Relaxed crystal structures

Mg3BiN (Pm-3m), relaxed in r2SCAN:
{"group": "Pm-3m", "cell": {"a": 4.396}, "sites": [["Mg", "3c", 0, 0.5, 0.5], ["Bi", "1a", 0, 0, 0], ["N", "1b", 0.5, 0.5, 0.5]]}

Mg3SnN (Pm-3m), relaxed in r2SCAN:
{"group": "Pm-3m", "cell": {"a": 4.359}, "sites": [["Mg", "3c", 0, 0.5, 0.5], ["Sn", "1a", 0, 0, 0], ["N", "1b", 0.5, 0.5, 0.5]]}

Mg24Bi8N7 (Pm-3m), relaxed in r2SCAN:
{"group": "Pm-3m", "cell": {"a": 8.843}, "sites": [["Mg", "6e", 0.2587, 0, 0], ["Mg", "12h", 0.2515, 0.5, 0], ["Mg", "6f", 0.2511, 0.5, 0.5], ["Bi", "8g", 0.2488, 0.2488, 0.2488], ["N", "3d", 0.5, 0, 0], ["N", "3c", 0, 0.5, 0.5], ["N", "1b", 0.5, 0.5, 0.5]]}

Mg36Bi12N11 (P4/mmm), relaxed in r2SCAN:
{"group": "P4/mmm", "cell": {"a": 8.826, "c": 13.244}, "sites": [["Mg", "4l", 0.2594, 0, 0], ["Mg", "4n", 0.2516, 0.5, 0], ["Mg", "8s", 0.2507, 0, 0.3354], ["Mg", "8t", 0.2503, 0.5, 0.334], ["Mg", "2g", 0, 0, 0.175], ["Mg", "4i", 0, 0.5, 0.1683], ["Mg", "2h", 0.5, 0.5, 0.1675], ["Mg", "1b", 0, 0, 0.5], ["Mg", "2e", 0, 0.5, 0.5], ["Mg", "1d", 0.5, 0.5, 0.5], ["Bi", "8r", 0.2485, 0.2485, 0.166], ["Bi", "4k", 0.2504, 0.2504, 0.5], ["N", "2f", 0, 0.5, 0], ["N", "1c", 0.5, 0.5, 0], ["N", "2g", 0, 0, 0.3358], ["N", "4i", 0, 0.5, 0.334], ["N", "2h", 0.5, 0.5, 0.3334]]}

MgHf3N (Pm-3m), relaxed in r2SCAN:
{"group": "Pm-3m", "cell": {"a": 4.453}, "sites": [["Hf", "3c", 0, 0.5, 0.5], ["Mg", "1a", 0, 0, 0], ["N", "1b", 0.5, 0.5, 0.5]]}

Mg3BiN (P63/mmc), relaxed in r2SCAN:
{"group": "P6_3/mmc", "cell": {"a": 6.266, "c": 15.333}, "sites": [["Bi", "2b", 0, 0, 0.25], ["Bi", "4f", "1/3", "2/3", 0.0929], ["N", "2a", 0, 0, 0], ["N", "4f", "1/3", "2/3", 0.8465], ["Mg", "6h", 0.52, 0.04, 0.25], ["Mg", "12k", 0.8337, 0.6674, 0.0807]]}

Mg3BiN (P63/mmc), relaxed in r2SCAN:
{"group": "P6_3/mmc", "cell": {"a": 6.264, "c": 5.557}, "sites": [["Bi", "2d", "1/3", "2/3", 0.75], ["N", "2a", 0, 0, 0], ["Mg", "6h", 0.1461, 0.2922, 0.25]]}

Mg3BiN (P63/mmc), relaxed in r2SCAN:
{"group": "P6_3/mmc", "cell": {"a": 6.239, "c": 30.605}, "sites": [["Bi", "2a", 0, 0, 0], ["Bi", "4f", "1/3", "2/3", 0.0816], ["Bi", "4f", "2/3", "1/3", 0.1703], ["Bi", "2b", 0, 0, 0.25], ["N", "4f", "2/3", "1/3", 0.0427], ["N", "4e", 0, 0, 0.1238], ["N", "4f", "1/3", "2/3", 0.2019], ["Mg", "6g", 0.5, 0, 0], ["Mg", "12k", 0.8333, 0.6666, 0.083], ["Mg", "12k", 0.1662, 0.3324, 0.1649], ["Mg", "6h", 0.4798, 0.9596, 0.25]]}

Mg3BiN (P63/mmc), relaxed in r2SCAN:
{"group": "P6_3/mmc", "cell": {"a": 6.27, "c": 10.406}, "sites": [["Bi", "2a", 0, 0, 0], ["Bi", "2c", "1/3", "2/3", 0.25], ["N", "4f", "1/3", "2/3", 0.6092], ["Mg", "6g", 0.5, 0, 0], ["Mg", "6h", 0.8124, 0.6248, 0.25]]}
